Relaxed structures from a DFT study of W at the coincidence interface of Ir(111) with Ti-terminated TiN(111)

They can include metastable forms and reference structures, such as a clean host or a free molecule. Learned potentials proposed many of the starting structures, and made any amorphous part.

A slab (Ir95N39Ti52W, net moment 8.3 μB), relaxed in r2SCAN with the first 42 atoms held:
187
Lattice="10.8748 0 0 -5.4374 9.4178 0 0 0 33.45" pbc="T T F"
N 9.21 0.513 12.511
N 1.273 1.18 12.511
N 4.221 1.892 12.548
N 7.12 2.71 12.548
N -0.82 3.412 12.482
N 2.065 4.091 12.491
N 4.962 4.812 12.548
N -2.931 5.579 12.491
N -0.003 6.277 12.458
N 2.887 7.002 12.482
N 5.82 7.72 12.511
N -2.076 8.417 12.482
N 0.857 9.162 12.491
Ti 2.953 0.66 13.664
Ti 5.983 1.402 13.664
Ti 8.821 2.228 13.664
Ti 0.802 2.857 13.676
Ti 3.657 3.531 13.664
Ti 6.663 4.481 13.664
Ti -1.256 5.127 13.667
Ti 1.619 5.767 13.667
Ti 4.529 6.525 13.664
Ti -3.367 7.29 13.676
Ti -0.372 7.937 13.667
Ti 2.556 8.684 13.676
Ti 5.435 9.417 13.651
Ir -0.034 1.551 15.805
Ir -1.351 3.859 15.848
Ir -0.003 6.277 15.814
Ir 2.764 6.319 15.848
Ir 4.106 8.614 15.805
Ir -4.081 8.667 15.805
Ir -1.423 8.653 15.848
Ir 8.103 1.493 15.865
Ir 2.675 1.649 15.865
Ir 1.406 3.979 15.853
Ir -2.698 6.206 15.853
Ir 5.525 6.271 15.865
Ir 1.283 8.647 15.853
Ir 5.364 1.596 15.988
Ir 6.804 3.847 15.988
Ir 4.135 3.97 15.988
Ti 2.924 0.724 6.503
Ti 5.852 1.449 6.509
Ti 8.778 2.172 6.503
Ti 0.834 2.896 6.502
Ti 3.762 3.62 6.509
Ti 6.687 4.344 6.509
Ti -1.259 5.067 6.503
Ti 1.672 5.795 6.503
Ti 4.598 6.518 6.503
Ti -3.351 7.243 6.502
Ti -0.424 7.97 6.503
Ti 2.506 8.693 6.502
Ti 5.434 9.417 6.5
N 4.599 0.241 7.615
N 7.526 0.969 7.615
N -0.42 1.69 7.61
N 2.51 2.411 7.615
N 5.434 3.138 7.619
N 8.36 3.863 7.615
N 0.416 4.585 7.611
N 3.343 5.31 7.615
N 6.267 6.034 7.615
N -1.678 6.76 7.61
N 1.252 7.486 7.611
N 4.178 8.21 7.61
N -3.768 8.931 7.61
Ti 9.199 0.485 8.817
Ti 1.255 1.204 8.817
Ti 4.184 1.93 8.829
Ti 7.106 2.66 8.829
Ti -0.842 3.381 8.82
Ti 2.087 4.099 8.819
Ti 5.013 4.824 8.829
Ti -2.935 5.556 8.818
Ti -0.003 6.277 8.812
Ti 2.925 6.998 8.82
Ti 5.85 7.725 8.817
Ti -2.091 8.452 8.82
Ti 0.839 9.177 8.818
N 2.929 0.716 10.066
N 5.856 1.452 10.076
N 8.783 2.179 10.066
N 0.84 2.892 10.06
N 3.763 3.615 10.076
N 6.683 4.346 10.076
N -1.259 5.07 10.055
N 1.67 5.793 10.055
N 4.589 6.518 10.066
N -3.356 7.239 10.06
N -0.421 7.968 10.055
N 2.506 8.7 10.06
N 5.434 9.416 10.063
Ti 4.613 0.233 11.319
Ti 7.543 0.978 11.313
Ti -0.409 1.695 11.297
Ti 2.509 2.391 11.312
Ti 8.36 3.878 11.319
Ti 0.423 4.585 11.309
Ti 3.33 5.301 11.319
Ti 6.251 6.044 11.312
Ti -1.68 6.753 11.31
Ti 1.249 7.492 11.309
Ti 4.168 8.217 11.297
Ti -3.768 8.919 11.297
Ti 5.434 3.138 11.352
Ir 1.343 0.805 18.111
Ir 9.502 0.764 18.112
Ir 0.006 3.152 18.119
Ir -1.343 5.48 18.136
Ir 1.358 5.517 18.136
Ir 6.835 5.472 18.148
Ir -2.713 7.832 18.115
Ir -0.025 7.835 18.137
Ir 2.698 7.847 18.115
Ir 5.458 7.848 18.118
Ir 4.029 0.779 18.155
Ir 6.759 0.758 18.152
Ir 5.435 3.144 18.194
Ir 8.176 3.103 18.156
Ir 2.712 3.184 18.151
Ir 4.093 5.53 18.153
Ir 2.708 -0.001 20.329
Ir 8.142 0.005 20.325
Ir -1.349 2.339 20.346
Ir 1.36 2.351 20.344
Ir 0.008 4.705 20.345
Ir 5.443 4.704 20.349
Ir -1.372 7.056 20.345
Ir 1.356 7.073 20.346
Ir 4.081 7.08 20.347
Ir 6.791 7.061 20.345
Ir 5.435 9.413 20.335
Ir 6.797 2.345 20.37
Ir 4.067 2.357 20.369
Ir -2.711 4.694 20.355
Ir 2.726 4.727 20.354
Ir -0.021 9.413 20.359
Ir -0.001 1.563 22.576
Ir 2.711 1.562 22.582
Ir 5.435 1.565 22.583
Ir 8.159 1.563 22.582
Ir -1.361 3.919 22.575
Ir 1.359 3.921 22.574
Ir 4.076 3.927 22.582
Ir 6.795 3.925 22.582
Ir -2.723 6.278 22.57
Ir -0.003 6.28 22.569
Ir 2.719 6.282 22.57
Ir 5.434 6.293 22.582
Ir -4.092 8.626 22.581
Ir -1.368 8.631 22.575
Ir 1.361 8.632 22.574
Ir 4.088 8.628 22.582
Ir 1.347 0.76 24.783
Ir 4.071 0.779 24.788
Ir 6.801 0.779 24.788
Ir 9.527 0.761 24.783
Ir 0.001 3.13 24.78
Ir 2.72 3.136 24.775
Ir 5.436 3.143 24.789
Ir 8.154 3.135 24.777
Ir -1.367 5.495 24.777
Ir 1.364 5.498 24.777
Ir 4.089 5.514 24.78
Ir 6.781 5.513 24.78
Ir -2.747 7.847 24.78
Ir -0.004 7.849 24.773
Ir 2.741 7.849 24.78
W 5.434 7.847 24.864
Ir -1.363 2.362 26.947
Ir 1.364 2.361 26.948
Ir 4.07 2.355 26.946
Ir 6.803 2.357 26.948
Ir 0.001 4.707 26.94
Ir 2.711 4.699 26.945
Ir 8.16 4.698 26.944
Ir -1.351 7.059 26.944
Ir 1.347 7.061 26.943
Ir -0.002 9.408 26.946
Ir 5.435 4.713 26.964
Ir 4.091 7.072 26.978
Ir 6.779 7.067 26.977
Ir -2.726 9.412 26.965
Ir 2.722 9.416 26.965
Ir 5.435 9.397 26.98

A slab (Ir96N39Ti52W, net moment 4.9 μB), relaxed in r2SCAN with the first 42 atoms held:
188
Lattice="10.8748 0 0 -5.4374 9.4178 0 0 0 33.45" pbc="T T F"
N 9.21 0.513 12.511
N 1.273 1.18 12.511
N 4.221 1.892 12.548
N 7.12 2.71 12.548
N -0.82 3.412 12.482
N 2.065 4.091 12.491
N 4.962 4.812 12.548
N -2.931 5.579 12.491
N -0.003 6.277 12.458
N 2.887 7.002 12.482
N 5.82 7.72 12.511
N -2.076 8.417 12.482
N 0.857 9.162 12.491
Ti 2.953 0.66 13.664
Ti 5.983 1.402 13.664
Ti 8.821 2.228 13.664
Ti 0.802 2.857 13.676
Ti 3.657 3.531 13.664
Ti 6.663 4.481 13.664
Ti -1.256 5.127 13.667
Ti 1.619 5.767 13.667
Ti 4.529 6.525 13.664
Ti -3.367 7.29 13.676
Ti -0.372 7.937 13.667
Ti 2.556 8.684 13.676
Ti 5.435 9.417 13.651
Ir -0.034 1.551 15.805
Ir -1.351 3.859 15.848
Ir -0.003 6.277 15.814
Ir 2.764 6.319 15.848
Ir 4.106 8.614 15.805
Ir -4.081 8.667 15.805
Ir -1.423 8.653 15.848
Ir 8.103 1.493 15.865
Ir 2.675 1.649 15.865
Ir 1.406 3.979 15.853
Ir -2.698 6.206 15.853
Ir 5.525 6.271 15.865
Ir 1.283 8.647 15.853
Ir 5.364 1.596 15.988
Ir 6.804 3.847 15.988
Ir 4.135 3.97 15.988
W 0.026 6.167 4.622
Ti 10.87 0 6.487
Ti 2.926 0.719 6.496
Ti 5.845 1.425 6.501
Ti 8.783 2.173 6.496
Ti 0.821 2.938 6.472
Ti 3.747 3.636 6.502
Ti 6.707 4.349 6.502
Ti -1.198 5.125 6.508
Ti 1.591 5.816 6.508
Ti 4.597 6.522 6.498
Ti -3.318 7.24 6.475
Ti -0.402 7.885 6.49
Ti 2.482 8.669 6.475
N 4.588 0.256 7.604
N 7.527 0.961 7.593
N -0.417 1.693 7.591
N 2.501 2.414 7.591
N 5.435 3.136 7.593
N 8.346 3.837 7.609
N 3.372 5.306 7.61
N 6.274 6.039 7.594
N 4.177 8.212 7.592
N -3.768 8.931 7.592
N 0.415 4.587 7.67
N -1.675 6.766 7.657
N 1.247 7.489 7.657
Ti 9.195 0.481 8.803
Ti 1.254 1.212 8.802
Ti 4.177 1.946 8.82
Ti 7.093 2.644 8.821
Ti -0.857 3.367 8.819
Ti 2.103 4.095 8.819
Ti 5.034 4.821 8.822
Ti -2.942 5.547 8.816
Ti 2.941 6.992 8.817
Ti 5.855 7.722 8.804
Ti -2.094 8.47 8.815
Ti 0.832 9.188 8.815
Ti -0.004 6.281 8.895
N 2.925 0.723 10.062
N 5.851 1.453 10.074
N 8.78 2.172 10.062
N 0.84 2.892 10.056
N 3.768 3.616 10.074
N 6.685 4.342 10.074
N -1.265 5.064 10.064
N 1.678 5.792 10.064
N 4.597 6.519 10.061
N -3.355 7.24 10.055
N -0.424 7.977 10.063
N 2.506 8.699 10.055
N 5.434 9.417 10.055
Ti 4.615 0.23 11.31
Ti 7.548 0.978 11.31
Ti -0.407 1.692 11.294
Ti 2.507 2.387 11.31
Ti 5.434 3.137 11.348
Ti 8.361 3.882 11.31
Ti 0.423 4.58 11.313
Ti 3.327 5.301 11.31
Ti 6.248 6.047 11.31
Ti -1.686 6.756 11.314
Ti 1.254 7.494 11.313
Ti 4.17 8.22 11.294
Ti -3.771 8.919 11.294
Ir 1.344 0.803 18.116
Ir 9.502 0.763 18.116
Ir 0.006 3.152 18.119
Ir -1.343 5.479 18.135
Ir 1.357 5.517 18.135
Ir -2.714 7.833 18.119
Ir -0.025 7.837 18.135
Ir 2.699 7.848 18.119
Ir 5.457 7.848 18.115
Ir 4.033 0.783 18.156
Ir 6.756 0.759 18.152
Ir 5.434 3.138 18.194
Ir 8.176 3.102 18.156
Ir 2.713 3.184 18.151
Ir 4.094 5.53 18.155
Ir 6.834 5.472 18.152
Ir 8.152 0 20.343
Ir -1.349 2.342 20.345
Ir 1.36 2.354 20.343
Ir 0.008 4.705 20.344
Ir -1.369 7.055 20.345
Ir 1.354 7.072 20.345
Ir 4.08 7.079 20.345
Ir 6.795 7.06 20.343
Ir -2.737 9.411 20.346
Ir 5.435 9.417 20.334
Ir 6.797 2.344 20.364
Ir 4.067 2.356 20.364
Ir -2.708 4.693 20.354
Ir 2.723 4.726 20.354
Ir 5.443 4.714 20.364
Ir -0.021 9.413 20.354
Ir -0.001 1.566 22.577
Ir 2.713 1.566 22.578
Ir 5.435 1.566 22.578
Ir 8.159 1.566 22.578
Ir -1.359 3.921 22.571
Ir 1.357 3.922 22.57
Ir 4.074 3.924 22.578
Ir 6.797 3.923 22.578
Ir -2.721 6.278 22.571
Ir -0.002 6.277 22.564
Ir 2.717 6.28 22.571
Ir 5.435 6.282 22.578
Ir -4.083 8.632 22.577
Ir -1.365 8.631 22.571
Ir 1.358 8.632 22.57
Ir 4.078 8.634 22.577
Ir 1.357 0.782 24.786
Ir 4.075 0.782 24.783
Ir 6.795 0.783 24.783
Ir 9.515 0.783 24.787
Ir 0.001 3.138 24.783
Ir 2.717 3.139 24.782
Ir 5.436 3.138 24.784
Ir 8.157 3.137 24.783
Ir -1.359 5.491 24.779
Ir 1.357 5.495 24.779
Ir 4.076 5.495 24.783
Ir 6.796 5.493 24.783
Ir -2.721 7.845 24.782
Ir -0.004 7.846 24.779
Ir 2.715 7.848 24.783
Ir 5.435 7.848 24.787
Ir 8.154 0.001 26.956
Ir -1.359 2.353 26.956
Ir 1.361 2.353 26.956
Ir 4.077 2.352 26.954
Ir 6.796 2.353 26.954
Ir 0.001 4.707 26.952
Ir 2.719 4.708 26.953
Ir 5.436 4.707 26.954
Ir 8.156 4.706 26.953
Ir -1.361 7.06 26.952
Ir 1.358 7.063 26.952
Ir 4.076 7.063 26.956
Ir 6.795 7.06 26.956
Ir -2.72 9.415 26.956
Ir -0.002 9.416 26.953
Ir 5.436 9.417 26.958

A slab (Ir96N39Ti52W, net moment 6.4 μB), relaxed in r2SCAN with the first 42 atoms held:
188
Lattice="10.8748 0 0 -5.4374 9.4178 0 0 0 33.45" pbc="T T F"
N 9.21 0.513 12.511
N 1.273 1.18 12.511
N 4.221 1.892 12.548
N 7.12 2.71 12.548
N -0.82 3.412 12.482
N 2.065 4.091 12.491
N 4.962 4.812 12.548
N -2.931 5.579 12.491
N -0.003 6.277 12.458
N 2.887 7.002 12.482
N 5.82 7.72 12.511
N -2.076 8.417 12.482
N 0.857 9.162 12.491
Ti 2.953 0.66 13.664
Ti 5.983 1.402 13.664
Ti 8.821 2.228 13.664
Ti 0.802 2.857 13.676
Ti 3.657 3.531 13.664
Ti 6.663 4.481 13.664
Ti -1.256 5.127 13.667
Ti 1.619 5.767 13.667
Ti 4.529 6.525 13.664
Ti -3.367 7.29 13.676
Ti -0.372 7.937 13.667
Ti 2.556 8.684 13.676
Ti 5.435 9.417 13.651
Ir -0.034 1.551 15.805
Ir -1.351 3.859 15.848
Ir -0.003 6.277 15.814
Ir 2.764 6.319 15.848
Ir 4.106 8.614 15.805
Ir -4.081 8.667 15.805
Ir -1.423 8.653 15.848
Ir 8.103 1.493 15.865
Ir 2.675 1.649 15.865
Ir 1.406 3.979 15.853
Ir -2.698 6.206 15.853
Ir 5.525 6.271 15.865
Ir 1.283 8.647 15.853
Ir 5.364 1.596 15.988
Ir 6.804 3.847 15.988
Ir 4.135 3.97 15.988
W 5.433 3.132 4.665
Ti 2.945 0.741 6.482
Ti 5.837 1.511 6.532
Ti 8.755 2.18 6.482
Ti 0.837 2.894 6.492
Ti 3.824 3.602 6.531
Ti 6.64 4.298 6.529
Ti -1.262 5.062 6.496
Ti 1.677 5.795 6.497
Ti 4.602 6.493 6.482
Ti -3.355 7.241 6.492
Ti -0.427 7.974 6.497
Ti 2.507 8.696 6.492
Ti 5.434 9.416 6.478
N 4.574 0.234 7.613
N 7.552 0.974 7.608
N -0.42 1.69 7.586
N 2.502 2.386 7.608
N 8.379 3.844 7.612
N 0.42 4.585 7.598
N 3.35 5.335 7.612
N 6.25 6.052 7.608
N -1.68 6.756 7.598
N 1.25 7.489 7.598
N 4.178 8.209 7.586
N -3.766 8.932 7.586
N 5.434 3.138 7.76
Ti 9.207 0.487 8.803
Ti 1.253 1.196 8.803
Ti -0.832 3.377 8.809
Ti 2.095 4.096 8.807
Ti -2.941 5.55 8.806
Ti -0.003 6.277 8.802
Ti 2.923 7.01 8.809
Ti 5.843 7.73 8.803
Ti -2.1 8.445 8.809
Ti 0.837 9.185 8.807
Ti 4.168 1.912 8.862
Ti 7.128 2.655 8.862
Ti 5.006 4.847 8.862
N -1.258 5.068 10.048
N 1.671 5.794 10.048
N -0.422 7.968 10.048
N 2.921 0.708 10.069
N 5.858 1.446 10.088
N 8.795 2.176 10.068
N 0.845 2.89 10.056
N 3.758 3.617 10.088
N 6.687 4.35 10.088
N 4.587 6.529 10.069
N -3.361 7.236 10.055
N 2.506 8.705 10.056
N 5.434 9.416 10.063
Ti 4.614 0.229 11.32
Ti 7.542 0.971 11.313
Ti -0.412 1.695 11.29
Ti 2.505 2.396 11.313
Ti 8.363 3.881 11.32
Ti 0.423 4.586 11.305
Ti 3.326 5.302 11.32
Ti 6.257 6.046 11.313
Ti -1.68 6.753 11.305
Ti 1.249 7.491 11.304
Ti 4.17 8.214 11.29
Ti -3.766 8.922 11.29
Ti 5.434 3.138 11.356
Ir 1.344 0.803 18.115
Ir 9.502 0.763 18.115
Ir 0.006 3.153 18.119
Ir -1.342 5.479 18.135
Ir 1.357 5.517 18.135
Ir -2.714 7.833 18.119
Ir -0.025 7.837 18.136
Ir 2.699 7.848 18.119
Ir 5.458 7.848 18.115
Ir 4.033 0.782 18.155
Ir 6.756 0.759 18.152
Ir 5.434 3.138 18.193
Ir 8.176 3.103 18.156
Ir 2.713 3.184 18.151
Ir 4.094 5.53 18.155
Ir 6.833 5.472 18.151
Ir 8.152 0 20.343
Ir -1.349 2.342 20.345
Ir 1.36 2.354 20.343
Ir 0.008 4.705 20.344
Ir -1.369 7.055 20.344
Ir 1.355 7.072 20.345
Ir 4.08 7.079 20.345
Ir 6.795 7.06 20.343
Ir -2.737 9.412 20.345
Ir 5.435 9.416 20.333
Ir 6.797 2.344 20.364
Ir 4.067 2.356 20.364
Ir -2.708 4.693 20.354
Ir 2.724 4.726 20.354
Ir 5.443 4.714 20.364
Ir -0.021 9.413 20.354
Ir -0.001 1.566 22.577
Ir 2.713 1.566 22.578
Ir 5.435 1.566 22.578
Ir 8.159 1.566 22.578
Ir -1.359 3.921 22.57
Ir 1.357 3.922 22.57
Ir 4.074 3.925 22.578
Ir 6.797 3.923 22.578
Ir -2.721 6.278 22.57
Ir -0.002 6.277 22.564
Ir 2.717 6.28 22.571
Ir 5.435 6.282 22.578
Ir -4.083 8.632 22.577
Ir -1.365 8.631 22.571
Ir 1.358 8.632 22.57
Ir 4.078 8.634 22.577
Ir 1.357 0.782 24.786
Ir 4.075 0.782 24.783
Ir 6.795 0.783 24.782
Ir 9.515 0.783 24.787
Ir 0.001 3.138 24.782
Ir 2.717 3.139 24.782
Ir 5.436 3.138 24.784
Ir 8.157 3.137 24.783
Ir -1.359 5.491 24.779
Ir 1.358 5.495 24.779
Ir 4.076 5.495 24.783
Ir 6.796 5.493 24.782
Ir -2.721 7.845 24.782
Ir -0.004 7.846 24.779
Ir 2.716 7.848 24.783
Ir 5.435 7.848 24.786
Ir 8.154 0.001 26.956
Ir -1.359 2.353 26.955
Ir 1.361 2.353 26.956
Ir 4.077 2.352 26.954
Ir 6.796 2.353 26.954
Ir 0.001 4.707 26.952
Ir 2.719 4.708 26.953
Ir 5.436 4.707 26.954
Ir 8.156 4.706 26.953
Ir -1.361 7.06 26.952
Ir 1.358 7.063 26.952
Ir 4.076 7.063 26.956
Ir 6.795 7.06 26.956
Ir -2.72 9.415 26.956
Ir -0.002 9.417 26.953
Ir 5.436 9.417 26.958
